Relaxed structures from a DFT study of CH3CHCH2 adsorbed on Hf/N-terminated HfN(100)

They can include metastable forms and reference structures, such as a clean host or a free molecule. Learned potentials proposed many of the starting structures, and made any amorphous part.

A slab (C3H6Hf40N40), relaxed in rev-vdW-DF2 with the first 40 atoms held:
89
Lattice="10.1277 0 0 0 10.1277 0 0 0 25" pbc="T T F"
N 0.01 0 6
Hf 5.074 0 6
N 3.048 1.013 6
Hf 8.112 1.013 6
Hf 1.023 2.026 6
N 6.087 2.026 6
Hf 4.061 3.038 6
N 9.125 3.038 6
N 2.035 4.051 6
Hf 7.099 4.051 6
Hf 0.01 5.064 6
N 5.074 5.064 6
Hf 3.048 6.077 6
N 8.112 6.077 6
N 1.023 7.089 6
Hf 6.087 7.089 6
N 4.061 8.102 6
Hf 9.125 8.102 6
Hf 2.035 9.115 6
N 7.099 9.115 6
Hf 0.01 0 8.265
N 5.074 0 8.265
Hf 3.048 1.013 8.265
N 8.112 1.013 8.265
N 1.023 2.026 8.265
Hf 6.087 2.026 8.265
N 4.061 3.038 8.265
Hf 9.125 3.038 8.265
Hf 2.035 4.051 8.265
N 7.099 4.051 8.265
N 0.01 5.064 8.265
Hf 5.074 5.064 8.265
N 3.048 6.077 8.265
Hf 8.112 6.077 8.265
Hf 1.023 7.089 8.265
N 6.087 7.089 8.265
Hf 4.061 8.102 8.265
N 9.125 8.102 8.265
N 2.035 9.115 8.265
Hf 7.099 9.115 8.265
Hf 8.148 1.025 10.512
Hf 0.991 2.017 10.52
Hf 4.059 3.042 10.522
Hf 7.124 4.04 10.531
Hf 10.124 5.041 10.531
Hf 3.048 6.082 10.531
Hf 6.09 7.084 10.531
Hf 9.139 8.122 10.53
Hf 2.016 9.126 10.531
Hf 5.078 10.121 10.526
N 0.006 0.006 10.58
N 3.042 1.016 10.562
N 6.095 2.021 10.56
N 9.129 3.032 10.582
N 2.03 4.045 10.561
N 5.081 5.06 10.553
N 8.117 6.082 10.568
N 1.02 7.084 10.568
N 4.059 8.105 10.554
N 7.107 9.12 10.565
Hf 3.066 1.013 12.705
N 8.076 1.011 12.7
Hf 6.077 2.025 12.702
Hf 2.049 4.055 12.705
Hf 5.073 5.065 12.707
Hf 8.109 6.078 12.717
Hf 1.034 7.087 12.717
Hf 4.068 8.099 12.709
Hf 7.093 9.117 12.722
N 1.058 2.031 12.758
N 4.06 3.04 12.85
N 7.106 4.043 12.85
N 9.128 8.104 12.836
Hf 0.019 0.005 12.939
N 5.08 0.001 12.851
N 0.012 5.052 12.85
N 3.048 6.079 12.86
N 6.094 7.086 12.861
N 2.037 9.12 12.859
Hf 9.115 3.021 12.981
H 7.505 0.072 15.04
C 9.617 0.681 15.095
C 9.355 2.221 15.127
H 0.126 2.743 15.518
H 0.357 0.44 15.747
H 8.609 8.942 15.704
C 8.426 10.03 15.656
H 8.548 2.468 15.849
H 8.125 0.234 16.672

A slab (C3H6Hf40N40), relaxed in rev-vdW-DF2 with the first 40 atoms held:
89
Lattice="10.1277 0 0 0 10.1277 0 0 0 25" pbc="T T F"
N 0.01 0 6
Hf 5.074 0 6
N 3.048 1.013 6
Hf 8.112 1.013 6
Hf 1.023 2.026 6
N 6.087 2.026 6
Hf 4.061 3.038 6
N 9.125 3.038 6
N 2.035 4.051 6
Hf 7.099 4.051 6
Hf 0.01 5.064 6
N 5.074 5.064 6
Hf 3.048 6.077 6
N 8.112 6.077 6
N 1.023 7.089 6
Hf 6.087 7.089 6
N 4.061 8.102 6
Hf 9.125 8.102 6
Hf 2.035 9.115 6
N 7.099 9.115 6
Hf 0.01 0 8.265
N 5.074 0 8.265
Hf 3.048 1.013 8.265
N 8.112 1.013 8.265
N 1.023 2.026 8.265
Hf 6.087 2.026 8.265
N 4.061 3.038 8.265
Hf 9.125 3.038 8.265
Hf 2.035 4.051 8.265
N 7.099 4.051 8.265
N 0.01 5.064 8.265
Hf 5.074 5.064 8.265
N 3.048 6.077 8.265
Hf 8.112 6.077 8.265
Hf 1.023 7.089 8.265
N 6.087 7.089 8.265
Hf 4.061 8.102 8.265
N 9.125 8.102 8.265
N 2.035 9.115 8.265
Hf 7.099 9.115 8.265
Hf 5.073 0.006 10.531
Hf 8.116 1.008 10.531
Hf 1.036 2.046 10.53
Hf 4.042 3.049 10.531
Hf 7.104 4.044 10.526
Hf 0.046 5.077 10.512
Hf 3.016 6.068 10.52
Hf 6.085 7.094 10.522
Hf 9.15 8.091 10.531
Hf 2.022 9.092 10.531
N 0.014 0.006 10.568
N 3.045 1.007 10.568
N 6.084 2.028 10.554
N 9.133 3.044 10.565
N 2.032 4.057 10.581
N 5.068 5.068 10.562
N 8.12 6.072 10.56
N 1.026 7.083 10.582
N 4.056 8.097 10.561
N 7.107 9.111 10.553
Hf 0.006 0.002 12.717
Hf 3.059 1.01 12.717
Hf 6.093 2.023 12.709
Hf 9.118 3.041 12.722
Hf 5.091 5.064 12.705
N 10.101 5.063 12.7
Hf 8.102 6.077 12.702
Hf 4.074 8.106 12.705
Hf 7.098 9.117 12.707
N 1.025 2.028 12.835
N 3.084 6.082 12.759
N 6.085 7.091 12.85
N 9.132 8.095 12.849
N 5.073 0.004 12.86
N 8.12 1.01 12.861
N 4.062 3.044 12.859
Hf 2.044 4.057 12.938
N 7.105 4.052 12.851
N 2.037 9.104 12.85
Hf 1.013 7.073 12.98
H 9.522 4.137 15.04
C 1.51 4.731 15.095
C 1.25 6.272 15.127
H 2.149 6.792 15.522
H 0.492 2.866 15.695
C 0.316 3.955 15.653
H 2.376 4.488 15.749
H 0.441 6.519 15.847
H 0.019 4.284 16.671

A slab (C3H6Hf40N40), relaxed in rev-vdW-DF2 with the first 40 atoms held:
89
Lattice="10.1277 0 0 0 10.1277 0 0 0 25" pbc="T T F"
N 0.01 0 6
Hf 5.074 0 6
N 3.048 1.013 6
Hf 8.112 1.013 6
Hf 1.023 2.026 6
N 6.087 2.026 6
Hf 4.061 3.038 6
N 9.125 3.038 6
N 2.035 4.051 6
Hf 7.099 4.051 6
Hf 0.01 5.064 6
N 5.074 5.064 6
Hf 3.048 6.077 6
N 8.112 6.077 6
N 1.023 7.089 6
Hf 6.087 7.089 6
N 4.061 8.102 6
Hf 9.125 8.102 6
Hf 2.035 9.115 6
N 7.099 9.115 6
Hf 0.01 0 8.265
N 5.074 0 8.265
Hf 3.048 1.013 8.265
N 8.112 1.013 8.265
N 1.023 2.026 8.265
Hf 6.087 2.026 8.265
N 4.061 3.038 8.265
Hf 9.125 3.038 8.265
Hf 2.035 4.051 8.265
N 7.099 4.051 8.265
N 0.01 5.064 8.265
Hf 5.074 5.064 8.265
N 3.048 6.077 8.265
Hf 8.112 6.077 8.265
Hf 1.023 7.089 8.265
N 6.087 7.089 8.265
Hf 4.061 8.102 8.265
N 9.125 8.102 8.265
N 2.035 9.115 8.265
Hf 7.099 9.115 8.265
Hf 5.065 0.01 10.534
Hf 8.143 0.997 10.535
Hf 1.022 1.995 10.516
Hf 4.05 3.023 10.531
Hf 7.087 4.053 10.525
Hf 0.005 5.068 10.515
N 5.063 5.06 10.545
Hf 3.053 6.079 10.522
Hf 6.103 7.091 10.533
Hf 9.147 8.137 10.534
Hf 2.021 9.142 10.509
N 0.012 0 10.579
N 3.044 1.01 10.612
N 6.096 2.025 10.572
N 9.124 3.039 10.564
N 2.032 4.047 10.559
N 8.125 6.088 10.553
N 1.027 7.095 10.56
N 4.062 8.105 10.557
N 7.101 9.117 10.57
Hf 6.074 2.036 12.72
N 0.983 2.12 12.736
Hf 9.11 3.062 12.704
Hf 2.038 4.07 12.699
Hf 5.083 5.07 12.704
Hf 8.098 6.071 12.703
Hf 1.021 7.085 12.709
Hf 4.083 8.082 12.696
N 2.059 9.029 12.709
Hf 7.127 9.118 12.721
N 8.137 1.015 12.832
N 0.009 5.073 12.841
N 3.055 6.081 12.849
N 9.138 8.112 12.805
N 5.076 0.002 12.854
Hf 3.016 0.996 12.873
N 4.051 3.031 12.857
N 7.095 4.048 12.862
N 6.102 7.1 12.865
Hf 0.144 0.047 13.048
C 1.833 0.534 14.927
H 1.4 7.893 15.181
C 0.542 9.911 15.253
H 2.72 10.08 15.272
H 1.852 1.543 15.381
C 0.718 8.506 15.814
H 10.011 0.366 15.916
H 9.886 7.968 15.887
H 1.19 8.493 16.817

A slab (C3H6Hf40N40), relaxed in rev-vdW-DF2 with the first 40 atoms held:
89
Lattice="10.1277 0 0 0 10.1277 0 0 0 25" pbc="T T F"
N 0.01 0 6
Hf 5.074 0 6
N 3.048 1.013 6
Hf 8.112 1.013 6
Hf 1.023 2.026 6
N 6.087 2.026 6
Hf 4.061 3.038 6
N 9.125 3.038 6
N 2.035 4.051 6
Hf 7.099 4.051 6
Hf 0.01 5.064 6
N 5.074 5.064 6
Hf 3.048 6.077 6
N 8.112 6.077 6
N 1.023 7.089 6
Hf 6.087 7.089 6
N 4.061 8.102 6
Hf 9.125 8.102 6
Hf 2.035 9.115 6
N 7.099 9.115 6
Hf 0.01 0 8.265
N 5.074 0 8.265
Hf 3.048 1.013 8.265
N 8.112 1.013 8.265
N 1.023 2.026 8.265
Hf 6.087 2.026 8.265
N 4.061 3.038 8.265
Hf 9.125 3.038 8.265
Hf 2.035 4.051 8.265
N 7.099 4.051 8.265
N 0.01 5.064 8.265
Hf 5.074 5.064 8.265
N 3.048 6.077 8.265
Hf 8.112 6.077 8.265
Hf 1.023 7.089 8.265
N 6.087 7.089 8.265
Hf 4.061 8.102 8.265
N 9.125 8.102 8.265
N 2.035 9.115 8.265
Hf 7.099 9.115 8.265
Hf 5.08 0.002 10.525
Hf 8.12 1.009 10.523
Hf 1.032 2.04 10.533
Hf 4.035 3.056 10.547
N 2.033 4.051 10.549
Hf 7.096 4.053 10.525
Hf 0.036 5.051 10.543
Hf 3.045 6.059 10.529
Hf 6.082 7.09 10.526
Hf 9.12 8.104 10.527
Hf 2.033 9.114 10.528
N 0.016 0.005 10.56
N 3.051 1.014 10.561
N 6.081 2.03 10.556
N 9.127 3.04 10.561
N 5.074 5.065 10.551
N 8.118 6.073 10.558
N 1.024 7.088 10.562
N 4.056 8.1 10.556
N 7.098 9.114 10.551
Hf 3.053 1.002 12.712
Hf 6.091 2.021 12.708
Hf 9.122 3.037 12.71
Hf 5.072 5.062 12.717
Hf 8.107 6.08 12.71
Hf 1.019 7.095 12.714
Hf 4.064 8.107 12.707
Hf 7.1 9.116 12.712
Hf 0.01 10.124 12.715
N 5.075 0.001 12.847
N 8.116 1.011 12.846
N 4.098 3.013 12.805
N 7.104 4.05 12.841
Hf 2.052 4.064 12.844
N 10.095 5.079 12.809
N 3.055 6.09 12.82
N 1.024 2.026 12.853
N 6.083 7.092 12.854
N 9.126 8.1 12.85
N 2.037 9.116 12.851
H 4.965 4.192 15.094
C 1.585 4.494 15.333
H 2.88 2.805 15.43
H 0.671 3.901 15.411
C 2.828 3.898 15.366
H 4.007 5.709 15.423
H 1.471 5.57 15.498
C 4.101 4.633 15.646
H 4.394 4.548 16.709

A slab (C3H6Hf40N40), relaxed in rev-vdW-DF2 with the first 40 atoms held:
89
Lattice="10.1277 0 0 0 10.1277 0 0 0 25" pbc="T T F"
N 0.01 0 6
Hf 5.074 0 6
N 3.048 1.013 6
Hf 8.112 1.013 6
Hf 1.023 2.026 6
N 6.087 2.026 6
Hf 4.061 3.038 6
N 9.125 3.038 6
N 2.035 4.051 6
Hf 7.099 4.051 6
Hf 0.01 5.064 6
N 5.074 5.064 6
Hf 3.048 6.077 6
N 8.112 6.077 6
N 1.023 7.089 6
Hf 6.087 7.089 6
N 4.061 8.102 6
Hf 9.125 8.102 6
Hf 2.035 9.115 6
N 7.099 9.115 6
Hf 0.01 0 8.265
N 5.074 0 8.265
Hf 3.048 1.013 8.265
N 8.112 1.013 8.265
N 1.023 2.026 8.265
Hf 6.087 2.026 8.265
N 4.061 3.038 8.265
Hf 9.125 3.038 8.265
Hf 2.035 4.051 8.265
N 7.099 4.051 8.265
N 0.01 5.064 8.265
Hf 5.074 5.064 8.265
N 3.048 6.077 8.265
Hf 8.112 6.077 8.265
Hf 1.023 7.089 8.265
N 6.087 7.089 8.265
Hf 4.061 8.102 8.265
N 9.125 8.102 8.265
N 2.035 9.115 8.265
Hf 7.099 9.115 8.265
Hf 5.085 0.025 10.531
Hf 8.099 1.049 10.511
Hf 1.003 2.039 10.53
Hf 4.084 3.025 10.531
Hf 7.108 4.019 10.52
Hf -0.001 5.044 10.531
Hf 3.042 6.076 10.531
Hf 6.082 7.087 10.522
Hf 9.132 8.107 10.526
Hf 2.041 9.118 10.531
N 0.005 0.008 10.565
N 3.043 1.017 10.568
N 6.093 2.029 10.582
N 9.119 3.034 10.58
N 2.041 4.048 10.568
N 5.08 5.058 10.561
N 8.108 6.07 10.562
N 1.02 7.087 10.554
N 4.065 8.109 10.553
N 7.104 9.123 10.56
Hf 3.046 1.009 12.717
N 8.113 0.976 12.698
Hf 2.038 4.061 12.717
Hf 5.07 5.077 12.705
Hf 8.112 6.093 12.705
Hf 1.026 7.096 12.709
Hf 4.059 8.101 12.707
Hf 7.1 9.105 12.702
Hf 0.007 10.121 12.722
N 5.081 0.006 12.85
N 1.021 2.028 12.835
N 7.094 4.086 12.76
N 6.085 7.088 12.85
N 4.072 3.04 12.851
Hf 9.12 3.046 12.94
N 0.004 5.064 12.859
N 3.045 6.076 12.86
N 9.124 8.108 12.85
N 2.039 9.122 12.861
Hf 6.103 2.015 12.981
H 9.05 0.392 15.028
C 6.906 2.249 15.126
C 8.448 2.506 15.096
H 6.389 3.149 15.521
C 9.222 1.309 15.65
H 0.182 1.488 15.703
H 6.658 1.441 15.847
H 8.693 3.368 15.753
H 8.886 1.001 16.662
